Relaxed structures: amorphous Hf73Zr27 oxynitride with 9% N

A learned potential made each cell by melting and quenching, and DFT then relaxed it at 0 K.

A cell of the glass, with its volume free (Hf25N6O59Zr9), relaxed in r2SCAN+rVV10:
99
Lattice="10.6544 0 0 0 10.6544 0 0 0 10.6544" pbc="T T T"
O 7.165 0.118 0.017
N 4.994 7.511 0.423
Zr 1.379 1.695 0.604
O 0.319 3.647 0.61
Hf 1.195 5.495 0.641
N 7.758 7.808 0.653
Hf 6.5 6.012 0.775
Hf 5.514 0.977 1.108
Zr 2.917 8.953 1.053
O 3.564 1.86 1.236
O 5.725 3.222 1.173
O 10.167 0.999 1.346
O 2.443 6.936 1.432
O 2.93 4.386 1.525
O 10.554 6.255 1.94
O 7.932 5.135 2.317
O 1.33 9.299 2.34
O 4.079 10.358 2.293
Hf 8.001 8.569 2.52
O 6.579 10.107 2.488
O 5.509 5.469 2.611
O 1.472 1.851 2.731
O 8.162 2.283 2.781
Zr 3.502 5.915 2.785
Hf 6.621 3.639 2.924
O 5.594 1.711 3.229
Zr 3.38 1.589 3.308
Hf 10.154 1.705 3.333
O 9.055 10.233 3.256
Zr 9.57 5.494 3.36
O 3.685 7.9 3.446
O 6.475 7.794 3.472
O 10.472 3.716 3.769
O 9.425 7.619 3.855
Hf 0.23 9.167 3.923
Hf 4.983 9.351 3.854
Hf 7.348 0.755 3.95
O 1.947 5.856 4.153
O 3.253 3.195 4.574
O 3.633 0.128 4.707
O 0.537 0.354 4.689
N 6.301 4.012 4.913
O 4.252 5.696 4.925
Hf 6.218 6.303 4.884
O 8.798 1.534 5.088
Zr 1.348 4.102 5.22
O 8.316 5.585 5.176
O 1.632 8.707 5.339
O 6.371 10.27 5.267
Hf 2.972 7.221 5.529
O 4.772 8.218 5.699
O 9.555 9.26 5.913
O 7.327 7.693 5.98
O 0.533 2.447 6.063
Hf 4.548 3.924 6.143
O 0.281 5.775 6.064
Hf 2.244 10.602 6.197
Hf 9.313 7.229 6.256
Hf 9.695 0.454 6.54
Hf 7.468 4.494 6.806
O 2.49 4.19 6.936
O 5.739 5.56 6.916
Hf 6.226 9.021 7.012
O 3.145 1.536 7.176
O 5.873 3.007 7.366
O 2.84 6.79 7.443
N 0.739 0.27 7.614
O 8.564 6.047 7.742
O 2.984 9.64 7.77
Hf 1.301 2.362 7.947
O 10.65 7.698 7.891
O 8.371 3.201 7.966
O 5.723 0.065 8.139
O 8.471 0.541 8.148
Hf 1.096 5.818 8.08
O 0.212 4.016 8.228
O 5.149 8.096 8.447
O 7.624 8.529 8.543
Hf 6.915 1.809 8.662
Hf 1.103 9.286 8.947
Hf 3.746 0.536 8.979
Hf 3.99 6.756 9.35
Hf 8.979 7.233 9.525
O 10.629 1.83 9.554
O 2.631 2.401 9.574
O 2.577 5.183 9.618
Zr 9.472 3.921 9.74
O 5.166 1.921 9.819
N 10.586 5.976 9.815
O 2.388 7.961 9.842
O 5.215 5.153 9.983
O 9.955 9.283 9.972
Zr 6.24 8.913 10.094
O 7.998 5.401 10.18
Hf 9.188 0.532 10.269
O 8.115 2.37 10.275
N 2.03 10.536 10.363
Zr 4.026 3.625 10.603
O 4.612 10.143 10.572

A cell of the glass, with its volume free (Hf25N6O59Zr9), relaxed in r2SCAN+rVV10:
99
Lattice="10.6625 0 0 0 10.6625 0 0 0 10.6625" pbc="T T T"
Hf 3.87 2.561 0.19
O 4.822 0.877 0.522
Zr 0.494 2.838 0.456
O 8.05 6.237 0.606
O 8.143 8.69 0.606
O 2.432 10.333 0.757
O 10.059 1.085 0.88
O 0.002 9.263 0.93
Zr 3.508 5.99 0.96
Zr 6.478 4.992 1.078
Zr 7.982 2.018 1.375
O 2.57 4.136 1.49
Zr 9.674 7.474 1.539
Hf 4.269 9.806 1.53
O 6.239 2.968 1.704
O 9.425 3.555 1.666
O 8.008 0.168 2.056
O 3.628 7.817 2.08
O 1.287 2.034 2.202
Zr 0.84 0.05 2.261
O 4.851 5.199 2.442
O 9.966 5.888 2.828
O 6.268 7.804 2.81
O 4.076 2.173 2.931
O 0.873 7.852 3.048
O 7.216 4.998 3.1
O 5.318 10.324 3.142
O 2.728 10.127 3.169
Hf 7.275 9.467 3.299
Hf 2.421 3.308 3.443
O 8.942 8.227 3.377
Hf 9.077 4.213 3.647
Hf 5.714 3.312 3.676
O 7.755 2.497 3.793
Hf 2.67 8.182 3.853
O 10.606 10.579 3.97
Zr 5.855 6.414 4.086
Hf 3.969 0.589 4.535
O 2.18 1.617 4.572
O 3.868 6.675 4.616
Hf 10.225 7.171 4.602
O 3.897 3.946 4.75
O 10.2 2.824 4.788
O 1.398 4.625 4.767
O 5.643 1.776 5.066
N 7.257 10.075 5.226
O 6.313 4.358 5.436
N 9.308 5.409 5.379
O 3.676 9.343 5.392
Hf 0.443 1.144 5.466
O 1.567 7.561 5.59
Hf 7.703 1.356 5.707
N 6.811 7.043 5.756
Zr 2.868 5.429 5.938
O 9.387 8.216 6.21
O 3.676 1.19 6.538
Hf 10.472 4.081 6.547
O 9.442 0.472 6.559
Hf 7.552 5.345 6.715
Hf 7.326 8.723 6.701
O 1.344 10.345 6.721
O 8.603 3.087 6.816
Hf 5.067 2.671 6.941
Hf 2.777 8.661 7.045
O 1.027 2.399 7.104
O 3.919 4.356 7.321
O 1.235 5.311 7.348
N 6.652 1.362 7.514
Hf 10.241 9.5 7.495
O 3.643 6.934 7.579
Hf 2.414 1.244 8.137
O 6.354 4.051 8.065
O 9.195 5.172 8.112
O 6.01 9.216 8.224
O 1.068 8.136 8.251
O 6.708 6.54 8.393
O 8.55 9.113 8.649
Hf 7.854 2.653 8.706
Hf 4.878 5.457 8.734
O 2.981 9.944 8.713
N 4.315 1.97 8.872
Hf 1.316 6.212 9.163
O 0.116 10.469 9.246
Hf 5.677 0.347 9.266
O 9.718 2.902 9.572
O 3.046 5.372 9.683
Zr 6.783 7.965 9.895
O 2.023 2.092 10.024
N 7.532 1.019 10.098
Hf 9.27 5.032 10.076
Hf 1.532 9.204 10.104
O 10.262 6.917 10.229
O 0.595 4.716 10.339
O 7.572 3.859 10.388
O 4.937 4.217 10.502
Hf 9.056 10.294 10.459
O 5.347 6.574 10.649
O 2.202 7.427 10.653
O 5.45 9.244 10.659

A cell of the glass, with its volume free (Hf25N6O61Zr10), relaxed in r2SCAN+rVV10:
102
Lattice="10.8032 0 0 0 10.8032 0 0 0 10.8032" pbc="T T T"
O 4.613 8.869 0.023
N 1.508 4.28 0.092
O 7.526 2.178 0.341
O 2.703 6.769 0.529
O 4.232 1.023 0.612
O 4.422 3.972 0.682
Hf 5.683 10.466 0.738
N 9.719 10.186 0.817
O 1.894 1.831 0.87
O 10.644 6.65 0.947
N 2.229 9.69 0.891
O 7.457 5.722 1.004
O 6.988 8.772 1.084
Hf 0.398 8.74 1.231
O 5.113 6.748 1.502
Zr 0.147 2.832 1.656
O 8.858 3.815 1.656
Zr 1.635 5.6 1.841
Zr 3.59 8.166 1.804
O 7.084 0.407 2.12
Hf 2.781 0.638 2.195
Zr 9.132 5.835 2.239
Hf 8.387 9.63 2.228
Hf 4.99 4.899 2.319
Hf 7.785 2.299 2.493
O 4.47 9.991 2.545
O 1.613 7.652 2.73
O 9.6 8.054 2.68
O 0.126 4.634 2.78
O 9.698 1.661 2.877
O 6.12 3.331 3.039
O 1.287 2.036 3.208
N 3.095 4.93 3.179
O 1.392 10.221 3.348
O 3.753 1.936 3.641
N 8.175 6.306 3.86
O 3.85 7.812 3.905
O 7.15 9.098 4.13
O 9.352 10.18 4.05
O 5.477 5.661 4.226
Hf 0.138 0.723 4.354
Hf 2.318 3.264 4.51
Hf 5.085 9.395 4.51
O 5.809 0.431 4.636
O 7.663 2.056 4.615
Zr 1.767 8.536 4.739
Hf 8.958 7.989 4.753
Zr 5.409 2.377 4.883
Hf 3.693 5.818 5.166
O 0.068 7.367 5.237
Hf 7.753 0.085 5.277
Hf 7.148 5.527 5.421
O 3.273 9.981 5.377
O 1.636 4.967 5.497
O 3.952 3.778 5.577
O 1.546 1.752 5.707
N 8.968 4.653 5.834
O 0.755 10.065 5.865
O 9.628 1.134 5.95
O 2.937 7.457 6.186
O 6.466 3.656 6.287
O 7.59 7.239 6.269
O 8.807 9.417 6.432
Hf 10.713 5.475 6.503
O 5.709 9.281 6.48
O 4.359 1.381 6.631
Hf 2.591 0.418 6.829
Hf 8.601 2.877 6.782
O 5.101 5.994 6.88
O 7.235 0.966 7.058
O 10.513 3.565 7.369
Hf 4.588 7.921 7.491
Hf 10.265 10.583 7.462
O 9.729 6.998 7.714
Hf 8.069 8.184 8.014
Zr 5.587 0.577 8.11
Hf 5.589 4.14 8.134
O 3.906 10.079 8.292
O 1.334 10.365 8.334
O 9.788 1.446 8.507
O 7.611 3.411 8.533
O 0.918 5.567 8.457
O 2.037 2.178 8.815
O 3.705 4.392 8.845
O 6.163 7.909 8.773
O 3.207 7.52 8.898
O 9.07 9.788 8.875
O 5.114 2.306 9.031
Hf 0.332 3.128 9.2
O 6.265 5.292 9.632
Hf 2.527 5.694 9.613
Zr 10.234 6.596 9.664
Hf 2.495 9.277 9.694
O 6.689 10.801 9.812
O 9.62 4.664 9.899
O 8.367 7.338 9.901
O 0.723 8.238 10.005
Zr 8.811 0.624 10.219
Zr 3.372 2.672 10.376
Hf 7.813 4.082 10.483
Hf 6.395 7.193 10.731
O 10.18 2.146 10.752

A cell of the glass, with its volume free (Hf25N6O59Zr9), relaxed in r2SCAN+rVV10:
99
Lattice="10.6529 0 0 0 10.6529 0 0 0 10.6529" pbc="T T T"
Hf 0.719 4.498 0.543
Hf 8.509 2.492 0.63
Zr 9.005 6.901 0.646
O 7.548 0.757 0.708
O 5.079 9.627 0.711
O 4.852 1.644 0.751
Zr 9.331 10.066 0.911
O 0.797 10.602 0.966
Hf 6.037 4.486 1.223
O 1.805 2.802 1.256
Hf 5.888 7.806 1.343
O 7.847 8.586 1.26
O 4.389 6.371 1.353
Zr 1.887 8.822 1.379
N 7.244 6.071 1.668
N 10.589 8.106 1.694
O 9.828 5.367 1.813
O 9.947 1.972 2.019
O 1.642 5.423 2.08
Hf 4.754 0.314 2.366
N 7.443 3.291 2.397
O 2.774 10.561 2.397
Hf 1.27 1.379 2.72
O 4.681 4.211 2.704
O 8.954 10.457 2.803
O 2.449 7.7 2.937
Hf 3.38 5.752 3.038
N 5.45 8.847 3.133
O 6.499 0.936 3.315
Hf 8.38 5.028 3.306
Hf 0.538 6.909 3.314
Hf 8.556 1.665 3.732
O 4.073 1.799 3.736
Zr 7.435 9.476 3.818
Hf 5.754 3.014 4.029
O 1.583 2.83 4.192
O 9.5 3.412 4.167
O 0.655 0.375 4.331
O 8.212 7.738 4.282
O 6.793 4.972 4.476
O 9.899 5.845 4.598
O 1.846 5.636 4.679
O 4.251 6.466 4.751
O 0.394 8.266 4.792
Hf 4.72 8.43 5.087
O 8.427 0.196 5.163
O 7.225 2.423 5.295
Hf 0.363 4.166 5.296
Hf 3.189 2.403 5.527
O 6.192 9.712 5.509
N 4.635 3.939 5.646
O 3.087 9.268 5.699
Hf 9.413 7.584 5.933
Hf 1.206 9.982 5.941
O 4.829 1.196 6.256
Hf 6.258 5.368 6.337
Zr 6.852 0.808 6.435
Zr 3.201 5.437 6.367
O 2.051 3.858 6.541
O 2.317 0.962 6.582
O 5.607 7.326 6.682
O 8.038 6.314 6.83
N 9.992 3.831 7.055
O 8.074 8.876 7.061
O 10.554 8.855 7.135
O 10.56 6.456 7.344
O 0.186 0.538 7.678
O 8.421 1.212 7.737
O 7.198 4.202 7.726
Zr 3.809 0.326 7.85
O 4.741 5.213 7.977
O 2.639 6.669 7.978
O 2.093 9.526 8.239
Hf 9.184 10.04 8.241
Hf 10.091 2.338 8.324
Hf 9.17 5.304 8.269
Zr 6.664 7.994 8.345
O 3.821 2.527 8.423
O 5.304 9.643 8.391
O 6.034 1.428 8.538
Hf 0.993 7.679 8.646
Hf 5.673 3.433 8.744
O 1.246 2.238 9.368
O 8.083 6.777 9.436
O 7.624 9.586 9.521
Hf 1.159 0.22 9.559
Zr 3.737 6.166 9.722
O 10.417 9.109 9.705
O 3.128 0.538 9.878
O 10.578 6.153 9.934
O 5.466 7.288 9.91
O 9.654 0.906 10.019
O 9.638 3.693 9.953
O 2.274 4.673 10.032
Hf 6.064 0.172 10.107
Hf 3.138 2.621 10.331
O 6.998 3.478 10.346
O 4.626 4.238 10.366
O 2.329 7.696 10.38

A cell of the glass, with its volume free (Hf25N6O59Zr9), relaxed in r2SCAN+rVV10:
99
Lattice="10.6107 0 0 0 10.6107 0 0 0 10.6107" pbc="T T T"
O 8.971 9.32 0.036
O 3.903 6.742 0.144
Hf 2.709 0.759 0.22
O 6.478 9.116 0.54
O 9.552 3.806 0.58
Hf 7.889 7.656 0.78
O 3.495 9.518 0.781
Zr 5.324 2.704 0.861
O 1.265 2.789 0.908
O 1.044 8.233 0.995
O 9.308 1.028 1.108
O 4.02 4.311 1.058
Hf 10.422 9.904 1.423
O 1.321 5.351 1.561
O 6.679 4.151 1.712
O 6.718 1.088 1.807
O 3.921 1.453 1.78
Zr 5.121 6.15 1.762
Zr 5.152 9.973 1.78
O 1.556 0.339 1.974
O 9.461 8.014 2.137
Hf 0.03 3.808 2.282
N 7.17 6.725 2.562
Hf 0.654 6.98 2.605
O 4.65 7.927 2.683
O 8.901 3.015 3.099
Zr 8.334 1.102 3.21
N 9.748 5.481 3.163
O 6.915 9.442 3.223
O 9.611 10.148 3.282
Hf 2.704 1.154 3.434
Hf 7.756 4.89 3.38
O 4.153 5.539 3.45
O 2.008 8.329 3.546
O 4.194 10.407 3.749
O 1.326 2.965 3.831
Hf 8.307 8.057 3.884
O 1.506 5.766 4.176
O 6.731 1.117 4.514
O 3.917 2.582 4.46
Hf 3.627 7.305 4.48
Hf 2.911 4.364 4.566
O 10.284 7.805 4.554
O 1.342 0.556 4.745
O 6.612 4.039 4.893
Hf 5.798 9.878 4.882
O 9.346 1.339 5.242
Hf 10.223 5.84 5.222
Hf 1.073 9.184 5.222
N 8.128 6.317 5.331
Hf 0.444 2.276 5.643
Hf 5.7 2.413 5.575
O 7.683 9.239 5.749
O 9.734 3.931 5.812
N 4.99 8.231 5.782
O 3.708 5.64 5.904
O 2.077 7.534 5.939
O 1.859 3.971 6.346
O 5.281 0.274 6.619
O 10.286 9.783 6.626
Zr 7.896 4.347 6.724
O 2.399 9.769 6.703
Hf 8.55 0.393 6.885
N 7.356 2.39 6.938
Hf 7.031 7.523 6.873
O 1.599 1.542 7.168
O 0.189 6.126 7.152
O 4.621 2.65 7.321
Zr 2.221 6.087 7.34
O 6.358 5.655 7.514
Zr 4.227 9.322 7.525
Hf 2.743 2.954 7.971
O 8.535 7.723 8.091
Hf 0.947 10.353 8.132
O 9.904 1.183 8.188
O 3.403 7.468 8.317
O 5.749 8.088 8.404
O 7.365 0.134 8.514
O 8.784 4.773 8.521
Hf 6.132 1.931 8.591
O 3.441 4.851 8.652
Hf 10.068 6.798 8.908
O 0.696 8.468 8.894
Hf 5.054 6.218 9.007
O 1.007 3.472 9.084
O 2.871 10.071 9.116
O 1.426 6.149 9.567
O 5.944 3.731 9.66
O 8.009 2.3 9.861
O 3.289 2.481 9.876
Hf 10.234 2.252 10.013
O 0.764 0.469 10.142
Zr 2.436 8.1 10.159
N 5.452 0.923 10.252
Zr 7.854 4.484 10.291
O 6.475 6.238 10.522
Hf 7.565 0.264 10.564
Hf 2.256 4.445 10.583
O 9.091 6.283 10.594

A cell of the glass, with its volume free (Hf25N6O61Zr10), relaxed in r2SCAN+rVV10:
102
Lattice="10.6951 0 0 0 10.6951 0 0 0 10.6951" pbc="T T T"
O 5.98 8.106 0.13
Hf 3.129 3.674 0.28
O 8.669 1.946 0.354
Zr 5.209 6.215 0.553
Zr 7.871 8.819 0.617
O 1.907 9.187 0.56
Hf 10.225 6.422 0.776
Zr 4.641 0.754 0.889
Zr 0.118 10.19 0.865
O 6.104 2.133 1.174
Hf 10.19 3.214 1.192
O 8.23 4.238 1.307
O 1.444 3.814 1.35
O 1.522 6.776 1.431
O 0.575 1.335 1.657
O 9.84 8.236 1.674
O 6.281 10.47 1.739
O 3.375 2.06 1.808
O 8.93 10.472 1.801
O 3.66 5.012 1.859
O 4.274 7.645 1.948
O 6.29 5.676 2.12
Hf 7.626 1.369 2.345
O 10.277 5.105 2.453
Hf 2.379 8.379 2.46
O 3.674 10.16 2.461
O 7.374 8.364 2.603
Hf 2.085 1.093 2.978
O 9.278 2.6 2.974
Hf 5.506 9.076 3.016
O 1.09 9.831 2.992
Hf 1.738 4.876 3.078
Zr 8.027 4.597 3.359
Hf 4.668 5.817 3.475
O 6.784 2.902 3.578
Zr 8.963 9.238 3.624
O 2.681 6.785 3.749
N 1.389 2.876 3.924
O 7.794 0.35 4.067
O 5.356 7.533 4.361
O 8.446 6.331 4.54
O 6.256 5.11 4.622
O 10.397 8.161 4.588
O 5.431 10.238 4.634
N 3.608 4.499 4.655
O 10.173 0.205 4.828
Hf 10.303 2.229 4.77
O 0.945 5.44 4.941
O 2.113 0.561 4.992
O 4.246 1.881 5.052
O 7.707 8.79 5.241
Hf 5.69 3.248 5.261
O 9.055 3.795 5.27
O 2.909 8.855 5.374
Hf 0.938 9.545 5.464
Hf 2.599 3.028 5.706
Hf 6.764 6.985 5.703
Hf 10.101 6.343 5.786
Zr 2.6 6.608 5.84
Hf 3.91 10.612 5.826
Hf 7.177 10.62 6.028
O 7.123 2.137 6.275
O 0.73 2.549 6.471
O 4.514 6.438 6.645
N 0.953 7.55 6.734
O 7.28 5.323 6.901
O 2.416 4.834 7.19
O 4.902 3.399 7.317
Hf 8.431 3.561 7.275
N 5.425 10.497 7.277
O 3.038 1.381 7.374
O 10.081 4.953 7.433
O 9.052 7.384 7.375
O 0.728 10.191 7.409
O 8.58 10.371 7.437
O 6.63 7.919 7.547
O 9.595 2.154 8.109
Zr 1.027 1.518 8.225
Zr 4.363 5.184 8.172
Hf 10.439 8.512 8.194
Hf 4.938 1.502 8.394
Hf 7.705 6.4 8.623
Hf 0.92 4.999 8.754
O 3.637 8.188 8.89
Hf 5.494 8.957 8.91
O 6.887 1.957 9.012
O 7.952 4.433 9.101
Zr 8.679 0.613 9.222
O 5.774 6.293 9.212
O 1.633 3.159 9.334
N 0.502 7.047 9.515
N 2.995 5.52 9.825
O 7.182 10.015 9.793
O 4.603 10.577 9.79
O 0.152 0.732 9.859
O 3.969 2.138 10.028
O 9.596 9.392 9.973
Hf 2.337 7.46 10.165
O 10.364 4.655 10.382
O 5.254 4.264 10.473
O 8.433 6.94 10.48
Hf 7.079 3.345 10.56
